Relaxed point defects in MgSnN2 (I41/amd)

Each is one defect in a periodic cell, named by the atoms that it adds and removes. Nearby atoms may have rearranged, and its site needn't be the most stable one. Unless it was free, the lattice is the bulk crystal's, which may come from another functional.

One N vacancy (Mg20N39Sn20, charge +3), loosely relaxed in r2SCAN:
79
Lattice="-8.9187 4.4593 0 -4.4593 -8.9187 0 4.4593 0 8.9757" pbc="T T T"
N -6.614 -5.612 1.039
N -11.212 -1.168 1.033
N -6.689 -1.115 1.041
N -2.164 -1.064 1.042
N -6.762 3.385 1.04
Mg -8.917 -5.575 1.126
Mg -4.454 -5.391 1.112
Sn -10.978 -3.348 1.114
Sn -6.663 -3.315 1.118
Sn -2.229 -3.345 1.126
Mg -8.902 -1.118 1.12
Mg -4.476 -1.116 1.12
Sn -6.71 1.085 1.124
Sn -2.396 1.118 1.117
Mg -8.922 3.16 1.116
N -8.88 -3.361 1.215
N -4.438 -3.291 1.212
N -8.938 1.061 1.212
N -4.495 1.133 1.225
N -2.303 -7.809 3.232
N -2.152 1.115 3.234
N -6.668 -3.348 3.271
N -2.227 -3.345 3.277
N -6.709 1.116 3.276
N -8.916 -5.576 3.432
Mg -6.667 -5.575 3.357
N -4.453 -5.607 3.415
Mg -2.239 -5.577 3.361
Sn -8.861 -3.351 3.374
Sn -4.443 -3.315 3.373
N -8.93 -1.14 3.44
Mg -6.687 -1.113 3.372
Mg -2.216 -1.109 3.369
N -0.001 -1.083 3.418
Sn -8.929 1.083 3.374
Sn -4.518 1.115 3.389
Mg -6.706 3.342 3.357
Sn -4.462 -7.803 3.529
N -4.447 -1.094 3.454
N -8.931 -3.351 5.498
N -4.46 -3.353 5.526
N 0 -3.338 5.524
N -4.446 1.121 5.527
Mg -2.229 -7.805 5.619
Sn -4.456 -5.554 5.633
Sn -0.003 -5.562 5.598
Mg -6.673 -3.348 5.567
Mg -2.226 -3.345 5.608
Sn -4.455 -1.112 5.617
Sn 0.004 -1.134 5.635
Mg -6.696 1.114 5.617
N 0.006 1.119 5.609
Sn -4.457 3.329 5.598
N -6.683 -5.572 5.685
N -2.231 -5.584 5.688
N -6.693 -1.12 5.685
N -2.221 -1.108 5.694
N 2.229 -1.105 5.684
Mg -2.237 1.115 5.671
Mg -8.914 -3.345 7.631
Sn -6.704 -5.58 7.849
N -4.46 -5.567 7.802
Sn -2.214 -5.563 7.85
N 0.004 -5.593 7.784
Mg -4.428 -3.345 7.823
Mg 0.008 -3.323 7.843
Sn -6.698 -1.113 7.841
N -4.468 -1.133 7.775
N 0.012 -1.104 7.794
Sn 2.239 -1.118 7.848
Mg -4.466 1.095 7.847
Mg -0.027 1.121 7.833
N -4.463 3.363 7.788
N -2.216 -3.348 7.946
N 2.231 -3.345 7.95
Sn -2.229 -1.119 7.854
N -2.161 -7.798 7.982
N -6.753 -3.348 7.973
N -2.244 1.118 7.957

One N vacancy (Mg20N39Sn20, charge -3), loosely relaxed in r2SCAN:
79
Lattice="-8.9187 4.4593 0 -4.4593 -8.9187 0 4.4593 0 8.9757" pbc="T T T"
N -6.686 -1.116 1.042
Mg -8.92 -5.573 1.124
N -6.702 -5.456 1.068
Mg -4.478 -5.473 1.137
N -2.248 -5.473 1.072
N -8.973 -3.325 1.148
Sn -6.72 -3.317 1.12
Sn -2.225 -3.342 1.121
N -2.206 -1.209 1.059
Mg -8.947 -1.12 1.116
Mg -4.429 -1.107 1.115
Sn -6.654 1.09 1.114
N -4.403 1.091 1.138
N -6.673 3.235 1.057
Sn -11.323 -3.338 1.159
N -4.484 -3.304 1.168
N -8.882 1.072 1.16
Sn -2.064 1.118 1.16
Mg -8.898 3.239 1.15
Sn -4.474 -7.805 3.319
N -6.715 -3.317 3.324
N -2.23 -3.342 3.328
N -6.652 1.094 3.32
N -8.921 -5.574 3.441
Mg -6.702 -5.583 3.369
Mg -2.233 -5.579 3.373
N -4.474 -5.486 3.435
N -11.039 -3.336 3.438
Sn -8.929 -3.344 3.354
Sn -4.455 -3.322 3.366
N 0.016 -1.23 3.433
N -8.91 -1.093 3.449
Mg -6.686 -1.112 3.385
N -4.466 -1.134 3.448
Mg -2.225 -1.109 3.383
Sn -8.912 1.083 3.374
Sn -4.455 1.114 3.359
N -2.359 1.102 3.45
Mg -6.678 3.351 3.366
N -4.44 -3.327 5.532
N -0.014 1.117 5.524
Mg -2.239 -7.803 5.581
Sn -4.457 -5.574 5.601
Sn -0.001 -5.579 5.622
N 0.005 -3.365 5.575
N -8.884 -3.339 5.554
Mg -6.676 -3.342 5.597
Mg -2.227 -3.346 5.616
Sn -4.462 -1.106 5.618
Sn 0.011 -1.116 5.598
Mg -6.686 1.109 5.636
N -4.489 1.122 5.602
Mg -2.236 1.114 5.605
Sn -4.455 3.338 5.608
N -6.691 -5.584 5.692
N -2.224 -5.541 5.694
N -6.693 -1.094 5.687
N -2.225 -1.127 5.69
N 2.239 -1.149 5.69
N -2.264 -7.81 7.722
Mg -8.914 -3.343 7.731
N -6.636 -3.342 7.731
N -4.458 -5.572 7.767
N -0.004 -5.596 7.816
N -4.454 -1.114 7.78
Sn -2.224 -1.118 7.842
N 0.001 -1.122 7.766
Mg 0.024 1.115 7.842
N -4.453 3.371 7.812
Sn -2.239 -5.603 7.867
Sn -6.678 -5.542 7.862
N 2.225 -3.35 7.911
Mg -4.48 -3.34 7.861
N -2.23 -3.339 7.904
Mg 0.001 -3.34 7.852
Sn -6.687 -1.145 7.864
Sn 2.23 -1.086 7.86
Mg -4.459 1.11 7.852
N -2.222 1.102 7.902

One N vacancy (Mg20N39Sn20, charge -1), loosely relaxed in r2SCAN:
79
Lattice="-8.9187 4.4593 0 -4.4593 -8.9187 0 4.4593 0 8.9757" pbc="T T T"
N -6.68 -1.118 1.037
Mg -8.895 -5.578 1.125
N -2.288 -5.594 1.062
N -6.691 -5.473 1.061
Mg -4.501 -5.469 1.135
Sn -2.243 -3.351 1.13
Sn -6.693 -3.319 1.114
N -2.218 -1.192 1.05
Mg -8.916 -1.115 1.121
Mg -4.436 -1.106 1.11
Sn -6.663 1.096 1.125
N -4.424 1.117 1.145
Sn -2.093 1.118 1.074
Mg -8.939 3.23 1.148
N -6.727 3.351 1.061
Sn -11.115 -3.347 1.204
N -8.932 -3.332 1.161
N -4.465 -3.311 1.178
N -8.909 1.066 1.18
Sn -4.44 -7.804 3.288
N -2.233 -3.355 3.314
N -10.997 -3.345 3.34
N -6.695 -3.317 3.318
N -6.648 1.105 3.291
Sn -4.417 1.114 3.345
N -8.9 -5.583 3.438
Mg -6.681 -5.583 3.353
Mg -2.228 -5.569 3.389
N -4.466 -5.499 3.439
Sn -8.868 -3.345 3.386
Sn -4.458 -3.322 3.378
N 0.012 -1.204 3.43
N -8.903 -1.094 3.449
Mg -6.675 -1.107 3.381
Mg -2.219 -1.11 3.366
Sn -8.914 1.091 3.377
N -2.259 1.111 3.386
Mg -6.671 3.332 3.379
N -4.455 -1.124 3.454
N -0.005 1.118 5.48
Mg -2.245 -7.805 5.582
Sn -4.466 -5.578 5.602
Sn -0.009 -5.571 5.62
N 0.004 -3.359 5.561
N -8.885 -3.341 5.567
Mg -6.687 -3.341 5.598
N -4.482 -3.333 5.569
Mg -2.233 -3.344 5.622
Sn -4.46 -1.107 5.624
Sn 0.005 -1.113 5.592
Mg -6.684 1.107 5.619
N -4.458 1.117 5.557
Mg -2.222 1.115 5.583
Sn -4.459 3.331 5.607
N -6.697 -5.556 5.709
N -2.234 -5.552 5.679
N -6.695 -1.119 5.703
N -2.231 -1.118 5.693
N 2.237 -1.145 5.673
N -2.295 -7.807 7.729
Mg -8.98 -3.346 7.726
N -4.482 -5.562 7.772
N -0.017 -5.589 7.803
Mg -0.008 -3.338 7.841
N -4.474 -1.121 7.79
Sn -2.227 -1.117 7.844
N -0.005 -1.118 7.757
Sn 2.217 -1.099 7.848
Mg 0.009 1.118 7.837
N -4.473 3.355 7.804
Sn -6.707 -5.568 7.867
Sn -2.248 -5.585 7.852
N 2.224 -3.362 7.933
Mg -4.457 -3.342 7.867
N -2.23 -3.339 7.904
Sn -6.713 -1.121 7.868
Mg -4.468 1.104 7.858
N -2.232 1.12 7.934
N -6.767 -3.345 8.01

One N vacancy (Mg20N39Sn20, charge -2, atomic moments summing to 0.8 μB), loosely relaxed in r2SCAN:
79
Lattice="-8.9187 4.4593 0 -4.4593 -8.9187 0 4.4593 0 8.9757" pbc="T T T"
N -6.684 -1.117 1.04
Mg -8.912 -5.575 1.124
N -6.694 -5.47 1.065
Mg -4.486 -5.473 1.135
N -2.263 -5.529 1.063
Sn -6.708 -3.319 1.118
Sn -2.233 -3.348 1.127
N -2.209 -1.197 1.053
Mg -8.933 -1.118 1.118
Mg -4.434 -1.107 1.112
Sn -6.66 1.094 1.12
N -4.413 1.104 1.137
Sn -2.089 1.118 1.117
Mg -8.916 3.238 1.148
N -6.697 3.289 1.056
Sn -11.219 -3.344 1.172
N -8.963 -3.331 1.152
N -4.473 -3.308 1.171
N -8.896 1.071 1.167
Sn -4.459 -7.803 3.309
N -6.708 -3.319 3.323
N -2.233 -3.348 3.324
N -6.65 1.099 3.309
N -8.913 -5.577 3.438
Mg -6.692 -5.582 3.366
Mg -2.231 -5.575 3.379
N -4.469 -5.492 3.437
N -11.023 -3.339 3.389
Sn -8.902 -3.345 3.368
Sn -4.458 -3.322 3.372
N 0.014 -1.217 3.431
N -8.908 -1.094 3.448
Mg -6.682 -1.111 3.385
N -4.461 -1.129 3.45
Mg -2.222 -1.111 3.376
Sn -8.914 1.087 3.376
Sn -4.439 1.115 3.353
N -2.313 1.105 3.415
Mg -6.675 3.342 3.374
N -0.011 1.117 5.511
Mg -2.241 -7.804 5.578
Sn -4.461 -5.577 5.601
Sn -0.005 -5.574 5.62
N 0.004 -3.361 5.571
N -8.886 -3.34 5.561
Mg -6.682 -3.341 5.618
N -4.463 -3.331 5.552
Mg -2.231 -3.345 5.618
Sn -4.46 -1.108 5.62
Sn 0.008 -1.114 5.595
Mg -6.686 1.109 5.626
N -4.472 1.12 5.58
Mg -2.229 1.114 5.596
Sn -4.457 3.335 5.607
N -6.694 -5.573 5.697
N -2.228 -5.548 5.688
N -6.694 -1.104 5.694
N -2.227 -1.122 5.691
N 2.238 -1.144 5.682
N -2.272 -7.809 7.738
Mg -8.943 -3.344 7.731
N -4.468 -5.569 7.769
N -0.006 -5.593 7.809
Mg -0.003 -3.338 7.849
N -4.463 -1.116 7.783
Sn -2.226 -1.117 7.844
N -0.001 -1.12 7.762
Mg 0.016 1.115 7.84
N -4.459 3.364 7.808
Sn -6.69 -5.562 7.861
Sn -2.242 -5.592 7.86
N 2.225 -3.352 7.92
N -6.688 -3.343 7.855
Mg -4.473 -3.342 7.867
N -2.231 -3.34 7.905
Sn -6.697 -1.125 7.863
Sn 2.225 -1.093 7.854
Mg -4.462 1.107 7.855
N -2.227 1.11 7.915

One Sn vacancy (Mg20N40Sn19, charge -4), loosely relaxed in r2SCAN:
79
Lattice="-8.9187 4.4593 0 -4.4593 -8.9187 0 4.4593 0 8.9757" pbc="T T T"
N -4.445 -7.807 0.973
N -6.684 -5.565 1.048
N -6.687 -1.121 1.036
N -2.226 -1.128 1.048
N -6.692 3.341 1.046
Mg -8.918 -5.576 1.121
Sn -6.679 -3.351 1.118
Sn -2.232 -3.342 1.136
N -11.151 -1.106 1.051
Mg -8.928 -1.134 1.116
Mg -4.449 -1.102 1.122
Sn -6.7 1.12 1.134
Mg -4.46 -5.642 1.23
Sn -11.279 -3.349 1.221
N -8.89 -3.348 1.158
N -4.46 -3.324 1.179
Mg 0.002 -1.05 1.23
N -8.923 1.095 1.184
N -4.493 1.114 1.161
Sn -2.075 1.114 1.23
Sn -8.907 -3.356 3.343
N -10.995 -3.335 3.317
N -6.719 -3.327 3.295
N -2.233 -3.348 3.3
N -6.666 1.095 3.299
Sn -4.471 1.119 3.339
N -2.378 1.103 3.319
N -8.919 -5.578 3.437
Mg -6.627 -5.638 3.368
Mg -2.298 -5.634 3.364
N -4.472 -5.426 3.419
Sn -0.018 -3.35 3.388
Sn -4.45 -3.338 3.39
N 0.011 -1.26 3.413
N -8.9 -1.086 3.437
Mg -6.689 -1.116 3.365
N -4.478 -1.146 3.438
Mg -2.163 -1.057 3.368
Mg -6.75 3.411 3.364
Mg -2.301 -7.805 5.49
Sn -4.459 -5.712 5.518
Sn 0.003 -0.976 5.51
N -4.487 1.105 5.545
Mg -2.161 1.115 5.51
Sn -0.006 -5.578 5.601
Mg -6.671 -3.358 5.614
N -0.002 -3.366 5.564
N -8.898 -3.343 5.556
N -4.46 -3.315 5.573
Mg -2.233 -3.35 5.621
Sn -4.458 -1.108 5.613
Mg -6.709 1.125 5.617
Sn -4.459 3.339 5.591
N -6.694 -5.575 5.686
N -2.228 -5.586 5.687
N -6.687 -1.116 5.698
N -2.235 -1.107 5.681
N 2.235 -1.107 5.686
N 0.001 1.113 5.778
N -4.462 3.321 7.736
Mg -0.003 -7.808 7.85
N -4.46 -5.551 7.758
N -0.003 -5.558 7.751
Mg 0.001 -3.337 7.821
N -4.459 -1.107 7.786
Sn -2.209 -1.104 7.839
N 0.002 -1.139 7.755
Sn -6.681 -5.567 7.853
Sn -2.238 -5.608 7.856
Mg -4.465 -3.357 7.854
N -2.221 -3.345 7.92
N 2.23 -3.345 7.939
Sn -6.704 -1.135 7.87
Sn 2.221 -1.082 7.854
Mg -4.461 1.122 7.854
Mg 0.015 1.119 7.886
N -2.23 -7.806 8.005
N -6.667 -3.345 7.954
N -2.262 1.116 7.958

One interstitial N atom (Mg20N41Sn20, charge +1), loosely relaxed in r2SCAN:
81
Lattice="-8.9187 4.4593 0 -4.4593 -8.9187 0 4.4593 0 8.9757" pbc="T T T"
N -4.049 -7.979 0.623
N -6.702 3.332 1.044
Mg -8.928 -5.571 1.136
N -6.697 -5.554 1.065
Mg -4.472 -5.433 1.14
Sn -10.942 -3.337 1.113
Sn -6.685 -3.33 1.137
Sn -2.239 -3.341 1.131
N -11.181 -1.129 1.052
Mg -8.905 -1.088 1.132
N -6.697 -1.112 1.059
Mg -4.49 -1.138 1.135
N -2.216 -1.101 1.054
Sn -6.71 1.11 1.126
Sn -2.453 1.111 1.139
Mg -8.927 3.204 1.106
N -8.874 -3.337 1.236
N -4.464 -3.323 1.223
N -8.933 1.097 1.213
N -4.527 1.116 1.227
N -4.863 -7.639 1.501
N -2.267 -7.792 3.279
N -6.695 -3.336 3.307
N -2.227 -3.336 3.291
N -6.71 1.124 3.292
N -8.945 -5.559 3.448
Mg -6.699 -5.577 3.391
Mg -2.243 -5.572 3.375
Sn -8.9 -3.338 3.41
Sn -4.459 -3.321 3.39
Sn -0.013 -3.343 3.38
Mg -6.698 -1.107 3.392
Mg -2.237 -1.087 3.386
N -0.016 -1.08 3.44
Sn -4.501 1.112 3.411
N -2.304 1.121 3.355
Mg -6.716 3.365 3.365
N -4.467 -5.552 3.477
N -8.931 -1.113 3.458
N -4.476 -1.111 3.461
Sn -4.464 -7.775 3.558
N -8.935 -3.342 5.539
N -4.444 -3.331 5.535
N -0.012 -3.336 5.54
Mg -2.242 -7.8 5.639
Sn -4.464 -5.53 5.649
Sn -0.01 -5.549 5.615
Mg -6.667 -3.338 5.624
Mg -2.232 -3.337 5.62
Sn -4.468 -1.108 5.624
Sn -0.011 -1.135 5.637
Mg -6.707 1.117 5.636
N -4.489 1.118 5.557
Mg -2.261 1.117 5.634
N -0.009 1.122 5.622
Sn -4.474 3.321 5.599
N -6.696 -5.572 5.695
N -2.233 -5.57 5.706
N -6.704 -1.1 5.692
N -2.233 -1.112 5.707
N 2.207 -1.107 5.701
Mg -8.943 -3.362 7.631
N -4.469 3.312 7.748
N -4.455 -5.569 7.802
N -0.007 -5.579 7.785
Mg -4.423 -3.331 7.806
N -4.456 -1.101 7.787
N -0.006 -1.113 7.797
Mg -4.472 1.105 7.838
Mg -0.031 1.124 7.823
Sn -6.696 -5.555 7.853
Sn -2.23 -5.574 7.873
N -6.572 -3.334 7.856
Mg -0.006 -3.329 7.859
Sn -6.697 -1.129 7.857
Sn -2.233 -1.108 7.865
Sn 2.223 -1.109 7.866
N -2.241 1.118 7.945
N -2.246 -7.8 7.957
N -2.226 -3.338 7.95
N 2.212 -3.345 7.954

One interstitial N atom (Mg20N41Sn20, charge +3), loosely relaxed in r2SCAN:
81
Lattice="-8.9187 4.4593 0 -4.4593 -8.9187 0 4.4593 0 8.9757" pbc="T T T"
N -4.149 -8.251 0.631
N -2.201 -1.074 1.049
Mg -8.918 -5.567 1.143
N -6.689 -5.572 1.051
Mg -4.469 -5.352 1.137
Sn -10.888 -3.321 1.14
Sn -6.667 -3.309 1.138
Sn -2.245 -3.338 1.142
N -11.191 -1.151 1.052
Mg -8.898 -1.091 1.138
N -6.695 -1.109 1.057
Mg -4.488 -1.125 1.13
Sn -6.718 1.084 1.135
Sn -2.478 1.114 1.12
N -6.7 3.358 1.066
N -8.839 -3.341 1.248
N -4.456 -3.288 1.235
N -8.941 1.068 1.233
N -4.542 1.134 1.242
Mg -8.937 3.122 1.165
N -4.681 -7.433 1.291
N -2.29 -7.796 3.25
N -6.674 -3.34 3.298
N -2.237 -3.339 3.292
N -6.725 1.121 3.292
N -2.203 1.12 3.255
N -8.929 -5.568 3.443
Mg -6.686 -5.569 3.378
Mg -2.253 -5.574 3.382
Sn -0.021 -3.368 3.4
Sn -8.867 -3.339 3.414
Sn -4.453 -3.31 3.4
Mg -6.699 -1.11 3.394
Mg -2.232 -1.098 3.382
N -0.018 -1.063 3.426
Sn -4.533 1.116 3.406
Mg -6.718 3.359 3.37
N -4.47 -5.575 3.469
N -8.935 -1.128 3.46
N -4.468 -1.094 3.47
Sn -4.472 -7.787 3.57
N -8.936 -3.344 5.52
N -0.01 -3.33 5.541
N -4.458 1.12 5.537
Mg -2.246 -7.796 5.632
Sn -0.017 -5.54 5.614
Mg -6.679 -3.338 5.578
N -4.467 -3.336 5.555
Mg -2.231 -3.333 5.622
Sn -4.466 -1.106 5.634
Sn -0.008 -1.136 5.64
Mg -6.709 1.125 5.636
N -0.012 1.124 5.635
Sn -4.467 3.326 5.592
N -6.698 -5.561 5.706
N -2.244 -5.57 5.704
Sn -4.473 -5.533 5.654
N -6.703 -1.111 5.707
N -2.232 -1.1 5.704
N 2.213 -1.098 5.696
Mg -2.255 1.122 5.683
Mg -8.96 -3.332 7.577
N -4.48 3.305 7.742
N -4.475 -5.552 7.81
N -0.01 -5.58 7.784
Mg -4.408 -3.336 7.817
Mg -0.008 -3.323 7.845
N -4.475 -1.13 7.791
N -0.007 -1.109 7.801
Mg -0.037 1.121 7.821
Sn -6.71 -5.582 7.865
Sn -2.23 -5.563 7.864
Sn -6.711 -1.098 7.864
Sn -2.233 -1.114 7.864
Sn 2.221 -1.11 7.861
Mg -4.48 1.089 7.853
N -2.233 -7.793 7.972
N -6.708 -3.339 7.973
N -2.224 -3.339 7.96
N 2.216 -3.341 7.965
N -2.261 1.12 7.963

One interstitial N atom (Mg20N41Sn20, charge -1), loosely relaxed in r2SCAN:
81
Lattice="-8.9187 4.4593 0 -4.4593 -8.9187 0 4.4593 0 8.9757" pbc="T T T"
N -4.059 -8.233 0.69
N -11.165 -1.111 1.042
N -6.69 -1.118 1.045
N -6.587 3.236 1.029
Mg -8.918 -5.581 1.115
N -6.775 -5.483 1.054
Mg -4.483 -5.449 1.114
Sn -11.041 -3.361 1.077
Sn -6.71 -3.329 1.13
Sn -2.226 -3.345 1.12
Mg -8.92 -1.098 1.116
Mg -4.458 -1.135 1.125
N -2.206 -1.119 1.053
Sn -6.668 1.096 1.106
Mg -8.88 3.225 1.123
N -8.924 -3.312 1.207
N -4.466 -3.323 1.206
N -8.91 1.092 1.194
N -4.459 1.076 1.199
Sn -2.335 1.122 1.174
N -4.816 -7.392 1.503
N -11.159 -3.334 3.298
N -6.711 -3.327 3.307
N -2.216 -3.339 3.285
N -6.695 1.105 3.288
Mg -6.701 3.363 3.334
N -8.941 -5.562 3.444
Mg -6.699 -5.571 3.381
Mg -2.251 -5.579 3.354
Sn -8.93 -3.337 3.385
Sn -4.459 -3.33 3.383
Sn -0.001 -3.348 3.368
N -8.929 -1.108 3.45
Mg -6.699 -1.117 3.379
N -4.473 -1.132 3.444
Mg -2.229 -1.096 3.375
N 0.002 -1.106 3.431
Sn -4.493 1.1 3.393
N -2.349 1.122 3.395
Sn -4.484 -7.769 3.478
N -4.467 -5.504 3.524
N -8.925 -3.341 5.543
N -4.428 -3.308 5.532
N 0.001 -3.339 5.533
Mg -2.229 -7.803 5.621
Sn -0.004 -5.564 5.616
Sn -4.458 -5.534 5.641
Mg -6.667 -3.343 5.617
Mg -2.22 -3.341 5.61
Sn -4.463 -1.114 5.618
Sn 0.013 -1.125 5.62
Mg -6.699 1.111 5.633
N -4.506 1.086 5.555
Mg -2.254 1.113 5.62
N 0.004 1.113 5.582
Sn -4.46 3.316 5.585
N -6.686 -5.584 5.685
N -2.217 -5.568 5.707
N -6.701 -1.102 5.683
N -2.218 -1.119 5.682
N 2.218 -1.114 5.69
Mg -8.891 -3.375 7.727
N -4.452 3.263 7.684
Sn -6.695 -5.565 7.85
N -4.443 -5.582 7.773
N 0.001 -5.569 7.783
N -6.543 -3.352 7.794
Mg -4.424 -3.334 7.809
Mg 0.005 -3.334 7.848
N -4.45 -1.104 7.784
Sn -2.223 -1.115 7.846
N 0.01 -1.123 7.786
Mg -4.462 1.093 7.815
Mg 0.001 1.11 7.833
N -2.226 -7.806 7.949
Sn -2.221 -5.588 7.878
N 2.219 -3.351 7.939
N -2.221 -3.332 7.928
Sn -6.691 -1.148 7.85
Sn 2.26 -1.101 7.865
N -2.22 1.09 7.913

One interstitial N atom (Mg20N41Sn20, charge -3), loosely relaxed in r2SCAN:
81
Lattice="-8.9187 4.4593 0 -4.4593 -8.9187 0 4.4593 0 8.9757" pbc="T T T"
N -3.667 -4.433 0.011
N -6.669 -5.617 1.034
Mg -8.884 -5.599 1.119
Sn -2.298 -3.369 1.069
Sn -11.099 -3.35 1.126
Mg -8.863 -1.128 1.145
Mg -4.479 -1.056 1.148
N -2.243 -1.108 1.074
Mg -0.008 -1.115 1.109
N -6.731 -1.041 1.061
Sn -6.701 1.129 1.136
Sn -2.218 1.097 1.104
N -6.662 3.348 1.052
N -4.447 -7.827 1.192
N -8.819 -3.425 1.189
Sn -6.663 -3.364 1.157
N -8.922 1.149 1.202
N -4.463 1.112 1.196
Mg -4.486 -5.655 1.279
N -10.854 -1.33 1.289
N -4.689 -3.03 1.506
Mg -2.209 -5.585 3.348
N -11.143 -3.416 3.325
N -2.235 -3.331 3.296
Mg -2.244 -1.12 3.349
N -6.699 1.126 3.308
N -2.203 1.114 3.279
Sn -4.445 -7.826 3.36
N -8.904 -5.618 3.416
Mg -6.694 -5.572 3.387
N -4.488 -5.583 3.424
Sn -8.913 -3.385 3.353
N -6.762 -3.358 3.39
Sn -0.026 -3.342 3.351
Mg -6.675 -1.116 3.383
N -0.01 -1.116 3.432
Sn -4.444 1.123 3.37
Mg -6.682 3.334 3.384
Sn -4.488 -3.304 3.462
N -8.873 -1.12 3.466
N -4.457 -1.033 3.534
N -8.933 -3.43 5.494
N -0.018 -3.337 5.516
Sn -8.913 -1.156 5.543
N -0.011 1.098 5.526
N -4.391 1.157 5.506
Mg -2.224 -7.815 5.585
Sn -4.459 -5.589 5.593
N -2.321 -5.579 5.595
Mg -2.248 -3.353 5.588
Mg -6.705 -3.331 5.637
N -4.462 -3.33 5.57
Sn 0.008 -1.108 5.596
N 2.222 -1.077 5.616
Mg -6.656 1.133 5.622
Mg -2.214 1.113 5.597
Sn -4.458 3.335 5.607
N -6.652 -5.585 5.674
N -6.68 -1.109 5.714
Sn -4.478 -1.066 5.662
N -2.223 -1.109 5.69
N -0.232 -5.861 7.498
Mg -0.058 -3.295 7.67
N -6.38 1.322 7.678
N -4.443 -5.591 7.777
Sn -2.228 -5.593 7.812
Sn -6.665 -5.548 7.847
Mg -8.911 -3.389 7.811
N -4.434 -1.102 7.793
N -0.029 -1.125 7.771
Sn 2.247 -1.129 7.836
Mg -0.003 1.094 7.847
N -4.371 3.405 7.788
N -2.291 -7.887 7.921
N -6.652 -3.337 7.913
Mg -4.448 -3.329 7.863
N -2.229 -3.347 7.915
Sn -2.234 -1.119 7.868
Sn -6.738 -1.043 7.944
N -2.206 1.133 7.926
Mg -4.389 1.162 7.856

One interstitial N atom (Mg20N41Sn20, charge +2, atomic moments summing to 0.8 μB), loosely relaxed in r2SCAN:
81
Lattice="-8.9187 4.4593 0 -4.4593 -8.9187 0 4.4593 0 8.9757" pbc="T T T"
N -4.102 -8.111 0.635
Mg -8.927 -5.571 1.138
N -6.706 -5.56 1.06
Mg -4.475 -5.396 1.139
Sn -10.92 -3.333 1.121
Sn -6.682 -3.323 1.137
Sn -2.241 -3.338 1.136
N -11.189 -1.148 1.051
Mg -8.906 -1.09 1.135
N -6.698 -1.111 1.059
Mg -4.49 -1.136 1.132
N -2.208 -1.079 1.053
Sn -6.713 1.099 1.129
Sn -2.468 1.113 1.13
Mg -8.926 3.168 1.124
N -6.688 3.342 1.05
N -8.864 -3.336 1.241
N -4.461 -3.311 1.23
N -8.937 1.087 1.22
N -4.53 1.115 1.234
N -4.795 -7.518 1.423
N -2.284 -7.795 3.256
N -6.688 -3.337 3.305
N -2.231 -3.334 3.289
N -6.712 1.123 3.292
N -2.252 1.119 3.298
N -8.934 -5.564 3.447
Mg -6.693 -5.569 3.385
Mg -2.246 -5.57 3.378
Sn -0.014 -3.35 3.381
Sn -8.887 -3.338 3.414
Sn -4.459 -3.316 3.396
Mg -6.699 -1.108 3.394
Mg -2.232 -1.093 3.381
N -0.013 -1.06 3.428
Sn -4.513 1.113 3.407
Mg -6.714 3.363 3.363
N -4.466 -5.569 3.473
N -8.933 -1.118 3.463
N -4.47 -1.103 3.466
Sn -4.467 -7.783 3.568
N -8.939 -3.346 5.536
N -4.461 -3.341 5.546
N -0.011 -3.331 5.535
N -4.468 1.12 5.544
Mg -2.245 -7.801 5.641
Sn -0.014 -5.547 5.62
Mg -6.678 -3.341 5.607
Mg -2.233 -3.337 5.622
Sn -4.463 -1.109 5.627
Sn -0.01 -1.133 5.634
Mg -6.708 1.119 5.631
N -0.01 1.123 5.63
Sn -4.471 3.322 5.596
N -6.696 -5.571 5.7
N -2.239 -5.573 5.707
Sn -4.468 -5.534 5.65
N -6.703 -1.106 5.702
N -2.231 -1.11 5.702
N 2.21 -1.106 5.698
Mg -2.257 1.114 5.657
Mg -8.948 -3.348 7.609
N -4.469 3.309 7.746
N -4.464 -5.56 7.804
N -0.008 -5.578 7.787
Mg -4.421 -3.33 7.814
N -4.465 -1.11 7.786
N -0.004 -1.112 7.797
Mg -4.471 1.1 7.845
Mg -0.031 1.123 7.818
Sn -6.697 -5.577 7.859
Sn -2.231 -5.565 7.874
N -6.634 -3.332 7.915
Mg -0.008 -3.325 7.851
Sn -6.705 -1.11 7.864
Sn -2.234 -1.11 7.861
Sn 2.227 -1.11 7.865
N -2.236 -7.794 7.971
N -2.225 -3.335 7.953
N 2.214 -3.342 7.96
N -2.245 1.117 7.951
